Relaxed structures from a DFT study of these cases:
- a Ga vacancy near the interface of amorphous Al2O3 on amorphous InGa3Zn2O8
- a Ga vacancy with added 2 H near the interface of amorphous Al2O3 on amorphous InGa3Zn2O8

They can include metastable forms and reference structures, such as a clean host or a free molecule. Learned potentials proposed many of the starting structures, and made any amorphous part.

A periodic cell (Al52Ga29H2In10O158Zn20, charge -1), relaxed in r2SCAN:
271
Lattice="11 0 0 0 11 0 0 0 25.3497" pbc="T T T"
Ga 8.358 3.852 0.242
O 7.874 9.334 0.249
O 0.265 9.877 0.286
In 2.505 3.887 0.428
Zn 7.571 0.284 0.703
Zn 3.593 0.672 0.672
O 5.759 7.159 0.902
Ga 5.554 5.193 0.952
Ga 3.317 7.302 1.029
Ga 9.584 9.042 0.96
O 3.695 5.463 1.135
O 5.776 3.129 1.215
O 8.927 5.415 1.184
In 10.941 6.143 1.234
O 1.453 7.699 1.209
O 8.978 2.769 1.623
O 2.985 2.285 1.675
Zn 10.926 2.837 1.702
O 3.28 10.098 1.715
O 0.362 0.95 1.767
Zn 1.43 9.743 1.899
O 6.283 0.281 2.159
O 8.997 10.513 2.154
O 0.783 4.444 2.318
O 9.88 7.746 2.369
Ga 6.045 2.019 2.617
O 3.917 7.818 2.735
O 6.036 5.413 2.793
Zn 8.325 6.34 2.827
Ga 5.643 7.236 3.127
Ga 10.297 0.341 3.176
O 7.304 7.941 3.214
Zn 8.685 3.584 3.309
Ga 3.856 9.833 3.43
Ga 2.833 1.982 3.451
In 7.314 9.971 3.481
O 0.394 9.804 3.618
O 4.669 2.458 3.884
Zn 4.831 4.487 3.91
O 1.047 6.71 3.893
O 7.293 2.321 3.952
Ga 10.776 8.027 3.979
O 2.859 0.313 4.107
Ga 1.303 4.806 4.058
O 10.016 1.821 4.286
O 8.761 5.151 4.333
Zn 2.917 7.091 4.368
O 5.432 9.812 4.378
O 1.745 2.908 4.557
O 3.15 5.13 4.629
O 5.113 7.205 5.021
O 2.995 8.903 5.035
O 8.701 10.616 4.952
Zn 1.637 10.311 5.138
Ga 8.34 1.452 5.257
Ga 5.521 2.355 5.59
O 5.99 4.158 5.608
O 10.152 7.965 5.686
Zn 10.734 2.905 5.834
O 0.58 4.689 5.811
Ga 4.708 8.866 5.926
O 6.716 1.107 6.216
In 7.894 4.917 6.265
Zn 4.98 5.819 6.277
O 8.811 2.81 6.518
In 2.489 3.797 6.478
O 4.061 2.35 6.741
Zn 10.835 6.281 6.659
In 9.135 9.491 6.722
O 0.651 10.267 6.738
O 4.597 10.456 6.99
O 7.105 9.105 7.195
O 0.963 2.455 7.406
O 9.297 5.642 7.533
O 1.444 7.012 7.532
Ga 6.362 10.765 7.522
O 3.799 4.996 7.585
O 6.412 6.005 7.575
O 4.329 8.066 7.688
Zn 1.508 0.625 7.763
Ga 0.923 8.717 7.778
O 8.817 0.179 8.1
Zn 3.147 6.64 8.43
Ga 4.43 1.91 8.49
In 8.036 2.192 8.493
O 10.185 8.797 8.486
Ga 3.91 9.769 8.645
O 6.119 1.184 8.773
In 6.25 7.773 8.785
O 3.144 0.671 8.874
Ga 5.466 4.816 8.888
O 2.117 9.351 9.011
O 7.143 3.999 9.053
Ga 0.371 2.768 9.184
Zn 8.846 5.131 9.336
O 9.642 3.178 9.535
O 0.282 0.857 9.647
O 5.573 9.729 9.577
O 4.473 3.312 9.673
O 1.609 3.992 9.705
O 4.786 6.329 9.78
Ga 9.618 10.908 9.794
O 7.896 7.227 9.948
Ga 9.624 7.865 9.984
H 1.839 8.004 10.036
Zn 1.941 0.081 10.393
O 10.261 6.206 10.356
O 8.237 0.971 10.569
Zn 6.292 0.291 10.66
Ga 3.038 3.429 10.834
O 1.936 7.37 10.785
O 9.898 9.471 11.003
In 0.963 5.444 11.262
O 3.069 9.95 11.408
O 2.432 1.803 11.508
In 9.182 2.568 11.658
Zn 4.377 6.402 11.725
Zn 7.859 6.339 11.784
O 3.041 4.898 11.902
O 0.081 3.499 12.001
O 5.336 1.237 12.081
O 8.379 4.503 12.091
Ga 2.25 8.572 12.249
O 6.112 6.843 12.446
Zn 3.695 0.377 12.573
O 10.284 1.09 12.841
Ga 1.06 1.647 12.809
O 8.491 7.933 12.915
Ga 9.851 9.17 12.894
O 3.499 7.588 13.088
O 0.627 8.444 13.223
Ga 6.111 2.176 13.441
O 0.509 5.719 13.357
O 1.954 0.134 13.516
Ga 6.695 8.232 13.524
O 7.991 2.188 13.556
O 6.138 4.006 13.7
Al 0.091 4.073 13.712
O 6.444 10.018 13.729
Al 8.008 4.147 13.786
H 3.716 5.207 13.817
O 1.267 2.854 14.148
Al 0.632 7.084 14.426
O 9.668 10.094 14.469
Ga 9.415 1.002 14.61
O 9.602 3.932 14.606
O 4.059 5.56 14.667
O 7.673 5.665 14.736
Al 5.879 5.426 14.874
Al 3.724 7.505 14.861
O 5.694 7.423 15.041
O 5.458 1.476 15.065
O 3.276 9.308 15.133
Al 1.942 10.502 15.143
Al 6.404 10.891 15.237
O 2.08 6.758 15.347
O 10.271 7.323 15.491
O 3.157 3.422 15.722
O 7.98 0.451 15.861
Al 1.497 2.519 15.907
Al 2.467 5.06 15.909
Al 8.649 6.585 15.943
O 10.516 1.869 15.97
O 8.173 8.357 16.04
Al 9.886 9.057 15.978
O 2.293 0.932 16.091
O 0.638 9.698 16.069
Al 4.719 2.787 16.168
O 0.781 4.272 16.199
O 5.787 4.242 16.338
Al 9.873 3.577 16.427
O 5.693 9.794 16.415
Al 6.484 8.139 16.676
Al 4.038 9.395 16.732
O 8.073 2.925 16.947
O 9.082 5.166 16.964
O 4.104 7.661 16.991
O 6.982 6.416 17.164
Al 7.304 4.529 17.288
Al 7.993 1.255 17.45
O 2.667 5.323 17.644
O 4.391 1.967 17.673
O 2.932 10.197 17.729
Al 1.161 9.629 17.786
Al 2.754 1.036 17.944
O 1.586 2.506 17.864
Al 2.931 6.988 18.145
O 10.221 9.114 18.127
O 1.457 7.96 18.232
O 6.582 0.613 18.318
O 10.342 3.438 18.27
Al 1.222 4.332 18.267
O 6.829 8.561 18.413
O 9.372 0.809 18.495
O 0.915 0.177 18.641
Al 10.962 1.785 18.576
O 0.182 5.724 18.652
Al 9.503 5.039 18.947
Al 7.33 6.893 18.91
Al 10.813 7.435 18.961
O 7.544 4.774 19.066
O 9.063 6.88 19.113
Al 5.212 1.574 19.214
Al 6.437 10.077 19.342
Al 9.497 10.243 19.358
O 3.482 0.951 19.691
O 4.81 9.361 19.725
O 3.528 6.822 19.785
O 1.955 4.225 20.049
O 6.012 2.936 20.142
O 6.044 6.472 20.083
O 7.995 9.998 20.232
O 0.512 1.869 20.302
Al 1.026 0.127 20.509
Al 6.247 4.727 20.49
O 5.81 0.487 20.635
O 2.179 9.736 20.634
O 9.816 4.703 20.688
O 0.246 7.521 20.687
Al 4.971 7.826 20.671
Al 3.846 10.492 20.692
Al 2.995 5.483 20.789
O 10.467 10.323 20.808
Al 1.379 3.029 21.23
O 4.436 4.64 21.419
Al 6.625 1.854 21.477
Al 0.092 5.828 21.502
Al 1.798 8.126 21.547
O 6.286 8.52 21.743
O 1.849 6.224 21.906
O 3.653 8.136 21.936
Al 7.657 9.521 21.909
O 8.308 2.324 21.993
O 7.248 4.878 22.04
Al 8.938 4.2 22.16
O 1.075 0.363 22.312
O 2.756 2.434 22.257
O 0.47 3.952 22.392
O 3.994 10.905 22.507
Al 10.682 10.146 22.611
Al 4.192 3.4 22.665
O 9.157 9.027 22.739
O 9.867 6.023 22.781
O 7.177 0.04 22.893
O 5.69 2.468 22.856
Al 2.554 0.81 23.053
O 0.874 8.795 23.058
Al 8.491 1.304 23.46
Al 6.641 5.741 23.469
Al 4.28 7.89 23.53
O 5.073 6.37 23.627
Al 9.311 7.449 23.562
Al 5.452 10.752 23.552
O 10.002 0.449 23.897
O 9.306 3.774 23.958
Al 0.074 3.958 24.066
O 7.653 7.072 24.072
O 5.429 9.113 24.242
O 4.085 3.473 24.434
O 2.14 0.553 24.713
O 2.932 8.001 24.671
Al 5.748 2.576 24.768
O 6.689 4.53 24.839
Al 1.098 8.372 24.796
O 5.161 0.85 24.9
O 7.579 1.889 24.874
O 0.966 5.154 24.996
O 10.316 7.676 25.015
O 0.531 2.586 25.095
Al 6.661 8.153 25.109
Al 0.424 0.738 25.228

A periodic cell (Al52Ga29H2In10O158Zn20, charge +3, net moment 2 μB), relaxed in HSE06:
271
Lattice="11 0 0 0 11 0 0 0 25.3497" pbc="T T T"
Ga 8.408 3.854 0.183
O 7.876 9.351 0.202
O 0.267 9.901 0.212
In 2.56 3.905 0.343
Zn 7.493 0.294 0.625
Zn 3.62 0.719 0.617
O 5.941 7.115 0.837
Ga 5.578 5.112 0.91
Ga 9.593 9.057 0.898
O 3.737 5.488 1.044
Ga 3.222 7.279 1.001
O 8.938 5.416 1.143
O 5.822 3.136 1.183
In 10.925 6.152 1.165
O 1.416 7.721 1.17
O 9.064 2.763 1.54
O 3.018 2.346 1.643
Zn 0.019 2.883 1.597
O 0.402 0.976 1.669
O 3.295 10.127 1.652
Zn 1.437 9.827 1.807
O 9 10.499 2.113
O 6.331 0.379 2.179
O 0.758 4.507 2.326
O 9.881 7.762 2.341
Ga 6.052 2.105 2.655
Ga 5.71 7.26 2.733
O 3.967 7.799 2.662
O 6.007 5.414 2.773
Zn 8.363 6.359 2.794
Ga 10.309 0.385 3.033
Zn 8.783 3.515 3.231
O 7.276 7.924 3.297
Ga 2.864 2.096 3.425
Ga 3.852 9.934 3.354
In 7.323 9.966 3.394
O 0.4 9.864 3.533
O 4.682 2.59 3.924
O 1.093 6.772 3.929
Ga 10.827 8.089 3.916
O 7.272 2.441 4.023
Zn 4.862 4.645 4.048
O 2.906 0.423 4.056
Ga 1.275 4.875 4.058
O 9.96 1.762 4.228
O 8.819 5.104 4.241
O 5.431 9.917 4.303
Zn 2.986 7.131 4.37
O 1.718 2.945 4.547
O 3.122 5.143 4.732
O 2.987 9.01 4.894
Zn 1.63 10.409 5.016
O 8.565 10.589 4.97
Ga 8.269 1.406 5.233
O 4.954 7.26 5.249
Ga 5.478 2.406 5.64
Zn 10.826 2.802 5.69
O 10.229 8.084 5.666
Ga 4.706 8.996 5.749
O 5.932 4.247 5.825
O 0.503 4.673 5.789
In 7.959 4.713 6.07
O 6.605 1.081 6.242
O 8.839 2.728 6.482
In 2.462 3.884 6.471
Zn 10.702 6.266 6.545
Zn 4.901 5.991 6.567
In 8.943 9.436 6.667
O 0.706 10.344 6.656
O 4.009 2.392 6.81
O 6.977 9.069 7.219
O 4.483 10.074 7.207
O 0.991 2.489 7.401
O 9.058 5.758 7.401
O 1.328 7.018 7.392
Ga 0.727 8.702 7.489
Ga 6.211 10.721 7.608
Zn 1.544 0.658 7.69
O 3.657 5.05 7.803
O 8.733 0.116 8.124
O 6.115 6.079 8.065
O 10.05 8.72 8.348
In 8.03 2.111 8.427
Ga 4.34 1.825 8.529
Zn 2.692 6.589 8.718
O 6.052 1.215 8.76
Ga 5.383 4.551 8.754
O 3.104 0.529 8.898
O 7.086 3.876 8.868
O 4.133 7.844 8.926
In 6.247 7.932 8.928
O 1.767 9.312 8.984
Ga 0.305 2.787 9.122
Ga 3.831 9.645 9.082
Zn 8.724 5.068 9.158
O 9.591 3.227 9.493
O 0.196 0.905 9.604
H 1.672 8.54 9.587
O 5.683 9.873 9.63
O 4.384 3.253 9.717
O 1.513 4.001 9.782
Ga 9.573 10.945 9.788
Ga 9.534 7.902 9.881
O 7.79 7.421 10.17
Zn 1.779 0.09 10.374
O 9.989 6.19 10.432
O 8.249 1.044 10.579
O 1.786 7.095 10.578
Zn 6.372 0.358 10.665
Ga 2.921 3.369 10.858
O 9.925 9.48 10.935
O 5.264 6.048 10.997
O 3.025 9.789 11.158
In 0.758 5.38 11.287
O 2.351 1.702 11.442
In 9.17 2.609 11.692
Zn 8.427 6.33 11.832
Ga 2.222 8.302 11.904
O 5.83 6.17 12.036
O 5.298 1.063 12.105
O 10.985 3.525 12.11
O 8.202 4.47 12.14
O 3.029 4.643 12.125
Zn 3.644 0.21 12.444
H 3.482 6.552 12.689
O 10.271 0.991 12.804
Ga 1.025 1.557 12.786
Ga 9.994 9.247 12.816
O 3.506 7.476 12.993
O 8.578 7.946 12.961
O 0.695 8.403 13.06
O 0.433 5.734 13.342
O 1.972 0.03 13.418
Ga 6.173 1.883 13.457
O 8.021 2.131 13.612
Zn 4.09 4.215 13.63
O 5.971 3.713 13.652
Al 7.834 4.086 13.828
Al 0.149 4.086 13.909
O 6.715 10.257 13.903
O 1.349 2.772 14.042
Ga 7.279 8.575 14.107
Al 0.666 7.118 14.353
O 9.687 10.036 14.454
Ga 9.438 0.975 14.604
O 9.512 3.987 14.612
O 7.544 5.666 14.713
Al 3.793 7.538 14.862
O 4.246 5.75 14.963
O 5.824 7.653 14.979
O 3.417 9.334 15.05
Al 2.055 10.512 15.083
O 5.539 1.455 15.178
O 2.123 6.83 15.24
O 10.31 7.348 15.445
O 3.317 3.485 15.475
Al 5.928 5.802 15.543
Al 6.512 10.999 15.465
Al 1.532 2.537 15.803
O 0.854 4.331 15.806
Al 2.565 5.151 15.817
Al 8.749 6.511 15.793
O 10.574 1.915 15.884
O 8.158 8.306 15.898
O 8.143 0.421 15.988
O 2.366 0.978 15.999
Al 10.009 9.078 16
O 0.747 9.696 15.982
Al 4.804 2.792 16.171
Al 9.848 3.558 16.387
O 5.881 4.19 16.451
O 5.765 9.832 16.517
Al 4.101 9.424 16.695
Al 6.514 8.211 16.773
O 9.049 5.183 16.925
O 4.166 7.69 16.95
O 8.157 2.9 16.991
O 6.813 6.416 17.097
Al 7.379 4.44 17.373
Al 8.08 1.26 17.543
O 2.679 5.341 17.557
O 2.974 10.239 17.627
O 4.397 2.016 17.659
O 1.655 2.604 17.728
Al 1.238 9.673 17.715
Al 2.79 1.07 17.89
O 10.247 9.172 17.985
Al 2.965 7.008 18.105
O 10.439 3.499 18.172
O 1.499 8.001 18.164
O 6.62 0.637 18.302
Al 1.327 4.364 18.328
O 6.949 8.546 18.447
O 1.003 0.242 18.539
O 9.481 0.871 18.517
Al 0.045 1.839 18.522
O 0.251 5.75 18.554
Al 9.592 5.086 18.916
Al 7.376 6.854 18.937
Al 10.884 7.45 18.907
O 9.127 6.906 18.998
O 7.605 4.85 19.071
Al 5.232 1.593 19.195
Al 9.576 10.279 19.309
Al 6.482 10.088 19.381
O 3.502 0.961 19.641
O 4.831 9.377 19.62
O 3.574 6.827 19.725
O 2.034 4.262 20.031
O 6.066 2.95 20.102
O 6.072 6.48 20.083
O 0.625 1.916 20.216
O 8.083 10.097 20.183
Al 1.123 0.162 20.437
Al 6.246 4.734 20.52
O 5.826 0.495 20.593
O 9.888 4.73 20.635
O 0.307 7.513 20.622
Al 5.017 7.868 20.619
O 2.238 9.746 20.564
Al 3.901 10.502 20.643
O 10.581 10.318 20.714
Al 3.065 5.529 20.789
Al 1.454 3.048 21.21
Al 6.681 1.849 21.446
O 4.49 4.655 21.404
Al 0.164 5.835 21.487
Al 1.843 8.156 21.499
O 6.349 8.647 21.582
O 8.359 2.357 21.927
O 1.908 6.266 21.882
O 3.71 8.152 21.884
Al 7.734 9.594 21.854
O 7.294 4.892 22.009
Al 8.983 4.225 22.106
O 1.134 0.403 22.23
O 2.817 2.454 22.225
O 0.544 4.001 22.338
Al 10.747 10.184 22.536
O 4.038 10.92 22.453
Al 4.253 3.4 22.638
O 9.92 6.033 22.734
O 9.221 9.067 22.664
O 7.225 0.096 22.826
O 5.738 2.465 22.812
Al 2.605 0.821 23
O 0.915 8.824 22.996
Al 8.556 1.365 23.408
Al 6.686 5.746 23.441
Al 9.364 7.48 23.477
Al 4.282 7.901 23.503
Al 5.497 10.769 23.487
O 5.137 6.419 23.594
O 10.063 0.492 23.805
O 9.36 3.771 23.895
Al 0.121 3.986 24.007
O 7.706 7.101 23.956
O 5.465 9.119 24.16
O 4.154 3.476 24.401
O 2.934 8.004 24.644
O 2.179 0.561 24.652
Al 5.814 2.571 24.722
Al 1.099 8.4 24.74
O 7.626 1.914 24.822
O 6.732 4.527 24.794
O 5.234 0.839 24.869
O 0.607 2.611 25.013
O 1 5.161 24.974
O 10.329 7.698 24.956
Al 6.712 8.156 24.989
Al 0.457 0.764 25.133

A periodic cell (Al52Ga29H2In10O158Zn20, charge +3, net moment 2 μB), relaxed in HSE06:
271
Lattice="11 0 0 0 11 0 0 0 25.3497" pbc="T T T"
Ga 8.403 3.832 0.18
O 7.886 9.348 0.186
O 0.268 9.891 0.212
In 2.556 3.895 0.354
Zn 7.532 0.29 0.629
Zn 3.619 0.706 0.613
O 5.931 7.119 0.83
Ga 5.583 5.115 0.894
Ga 9.595 9.044 0.887
O 3.741 5.478 1.05
Ga 3.226 7.269 0.994
O 8.939 5.392 1.129
O 5.831 3.126 1.183
In 10.921 6.138 1.151
O 1.418 7.708 1.164
O 9.057 2.732 1.532
O 3.023 2.33 1.646
Zn 0.011 2.869 1.6
O 0.407 0.964 1.672
O 3.291 10.126 1.659
Zn 1.437 9.795 1.81
O 9.006 10.486 2.108
O 6.341 0.345 2.162
O 0.764 4.493 2.313
O 9.874 7.739 2.307
Ga 6.058 2.067 2.634
Ga 5.708 7.254 2.738
O 3.966 7.795 2.651
O 6.024 5.408 2.753
Zn 8.358 6.328 2.785
Ga 10.319 0.363 3.035
Zn 8.787 3.46 3.234
O 7.283 7.911 3.28
Ga 2.857 2.054 3.421
Ga 3.847 9.927 3.36
In 7.336 9.949 3.405
O 0.395 9.836 3.532
O 4.688 2.553 3.906
O 1.083 6.766 3.926
Ga 10.79 8.065 3.897
O 7.267 2.377 4.029
Zn 4.842 4.589 3.955
Ga 1.268 4.872 4.045
O 2.877 0.393 4.077
O 9.975 1.754 4.216
O 8.858 5.064 4.211
Zn 2.986 7.112 4.343
O 5.433 9.926 4.304
O 1.715 2.921 4.535
O 3.132 5.121 4.66
O 2.994 8.983 4.894
Zn 1.607 10.344 5.04
O 8.6 10.565 4.967
Ga 8.305 1.371 5.24
O 4.973 7.258 5.201
Ga 5.557 2.387 5.597
O 10.092 8.006 5.58
Zn 10.859 2.788 5.698
O 6.035 4.227 5.745
Ga 4.711 8.984 5.736
O 0.544 4.678 5.798
In 8.065 4.683 6.068
O 6.647 1.055 6.261
In 2.508 3.818 6.405
Zn 5.131 5.906 6.421
O 8.893 2.697 6.476
Zn 10.747 6.328 6.499
In 9.019 9.433 6.684
O 0.679 10.324 6.682
O 4.085 2.378 6.768
O 4.496 10.001 7.231
O 7.044 9.085 7.266
O 1.035 2.461 7.402
O 9.137 5.741 7.401
O 1.363 7.101 7.363
O 3.771 5.003 7.638
Ga 6.204 10.701 7.626
Zn 1.615 0.618 7.694
Ga 0.845 8.79 7.721
O 6.145 6.114 8.047
O 8.82 0.118 8.15
Zn 2.955 6.647 8.237
In 8.066 2.092 8.424
O 10.096 8.677 8.371
Ga 4.393 1.863 8.51
Ga 5.439 4.571 8.717
O 6.089 1.214 8.766
O 7.135 3.885 8.779
O 3.159 0.603 8.902
In 6.28 7.95 8.946
O 4.168 7.793 9.049
Ga 0.338 2.782 9.118
O 1.875 9.391 9.088
Ga 3.796 9.608 9.139
Zn 8.796 5.066 9.152
O 9.619 3.231 9.498
O 5.67 9.876 9.642
O 0.212 0.943 9.681
O 4.417 3.312 9.688
O 1.524 4.024 9.784
Ga 9.603 10.977 9.836
Ga 9.549 7.918 9.917
H 1.645 7.79 10.038
O 7.816 7.408 10.187
Zn 1.818 0.066 10.343
O 10.046 6.208 10.453
O 8.25 1.059 10.596
Zn 6.365 0.366 10.673
Ga 2.949 3.386 10.835
O 1.757 7.241 10.838
O 5.307 6.026 11.041
O 9.931 9.495 10.969
O 3.119 9.87 11.25
In 0.783 5.357 11.317
O 2.372 1.733 11.45
In 9.174 2.62 11.699
Zn 8.45 6.346 11.851
O 5.324 1.142 12.1
O 10.988 3.526 12.137
O 8.216 4.489 12.146
O 3.007 4.671 12.106
O 5.846 6.254 12.077
Ga 2.243 8.53 12.113
Zn 3.658 0.333 12.466
H 3.484 6.657 12.688
O 10.267 0.993 12.818
Ga 1.019 1.582 12.771
Ga 9.982 9.288 12.852
O 8.585 7.966 12.982
O 3.521 7.553 13.059
O 0.685 8.475 13.181
O 1.97 0.044 13.425
O 0.44 5.756 13.36
Ga 6.183 1.938 13.468
O 8.027 2.167 13.627
Zn 4.08 4.261 13.621
O 5.971 3.765 13.666
Al 7.848 4.118 13.837
Al 0.155 4.102 13.937
O 6.705 10.265 13.904
O 1.345 2.775 14.053
Ga 7.275 8.588 14.12
Al 0.654 7.127 14.402
O 9.666 10.064 14.49
Ga 9.435 0.997 14.622
O 9.516 4.008 14.63
O 7.553 5.691 14.725
Al 3.795 7.556 14.914
O 4.244 5.766 14.978
O 5.824 7.666 15.003
O 3.402 9.355 15.079
Al 2.042 10.531 15.095
O 5.533 1.479 15.174
O 2.12 6.842 15.273
Al 6.499 0.016 15.46
O 3.317 3.5 15.475
Al 5.932 5.811 15.545
O 10.299 7.358 15.491
Al 1.531 2.55 15.812
O 0.859 4.346 15.811
Al 2.569 5.16 15.831
Al 8.731 6.534 15.835
O 10.57 1.932 15.9
O 8.151 8.333 15.916
O 8.122 0.449 15.993
O 2.365 0.993 16.011
Al 10.001 9.097 16.026
O 0.737 9.72 16.004
Al 4.799 2.809 16.176
Al 9.836 3.569 16.402
O 5.878 4.206 16.463
O 5.759 9.853 16.525
Al 4.095 9.45 16.719
Al 6.507 8.231 16.783
O 9.043 5.19 16.945
O 8.149 2.912 17.007
O 4.159 7.71 16.961
O 6.825 6.431 17.102
Al 7.372 4.45 17.388
Al 8.066 1.271 17.554
O 2.68 5.348 17.571
O 4.394 2.029 17.664
O 1.652 2.618 17.736
Al 1.234 9.688 17.731
O 2.968 10.258 17.652
Al 2.785 1.088 17.901
O 10.239 9.184 18
Al 2.956 7.02 18.112
O 10.437 3.511 18.18
O 1.493 8.015 18.173
O 6.611 0.646 18.315
Al 1.323 4.375 18.338
O 0.992 0.256 18.549
O 9.473 0.884 18.522
Al 0.037 1.85 18.529
O 6.938 8.557 18.459
O 0.248 5.763 18.558
Al 9.589 5.097 18.92
Al 7.37 6.865 18.949
Al 10.879 7.462 18.915
O 9.121 6.917 19.004
O 7.598 4.863 19.084
Al 5.226 1.603 19.202
Al 9.571 10.294 19.318
Al 6.474 10.097 19.398
O 4.819 9.389 19.619
O 3.495 0.979 19.65
O 3.567 6.837 19.73
O 2.03 4.272 20.039
O 6.063 2.957 20.106
O 6.063 6.488 20.09
O 0.617 1.927 20.223
O 8.079 10.112 20.19
Al 1.116 0.173 20.445
Al 6.242 4.741 20.524
O 5.816 0.502 20.602
O 9.889 4.733 20.634
O 0.303 7.518 20.629
Al 5.009 7.879 20.618
O 2.231 9.757 20.566
Al 3.893 10.514 20.646
O 10.576 10.328 20.722
Al 3.063 5.538 20.796
Al 1.454 3.054 21.215
Al 6.678 1.855 21.449
O 4.486 4.66 21.408
Al 0.163 5.837 21.491
Al 1.84 8.164 21.501
O 6.345 8.663 21.571
O 8.358 2.36 21.924
O 1.905 6.273 21.889
O 3.707 8.159 21.885
Al 7.733 9.601 21.857
O 7.293 4.895 22.009
Al 8.984 4.231 22.107
O 1.129 0.413 22.236
O 2.814 2.459 22.232
O 0.542 4.006 22.34
Al 10.745 10.187 22.541
O 4.033 10.923 22.454
Al 4.25 3.406 22.645
O 9.908 6.027 22.731
O 9.219 9.066 22.662
O 7.224 0.101 22.828
O 5.735 2.471 22.814
Al 2.603 0.825 23.004
O 0.917 8.831 22.996
Al 8.559 1.371 23.406
Al 6.684 5.745 23.439
Al 9.358 7.478 23.472
Al 4.282 7.902 23.502
Al 5.495 10.77 23.485
O 5.133 6.417 23.589
O 10.059 0.489 23.811
O 9.361 3.756 23.892
Al 0.122 3.974 24.009
O 7.7 7.102 23.953
O 5.465 9.119 24.155
O 4.151 3.477 24.407
O 2.934 8 24.641
O 2.178 0.553 24.653
Al 5.809 2.566 24.722
Al 1.1 8.393 24.735
O 7.623 1.912 24.819
O 6.73 4.523 24.789
O 5.224 0.84 24.863
O 10.334 7.688 24.942
O 0.608 2.602 25.017
O 1.004 5.152 24.968
Al 6.711 8.159 24.988
Al 0.459 0.754 25.139
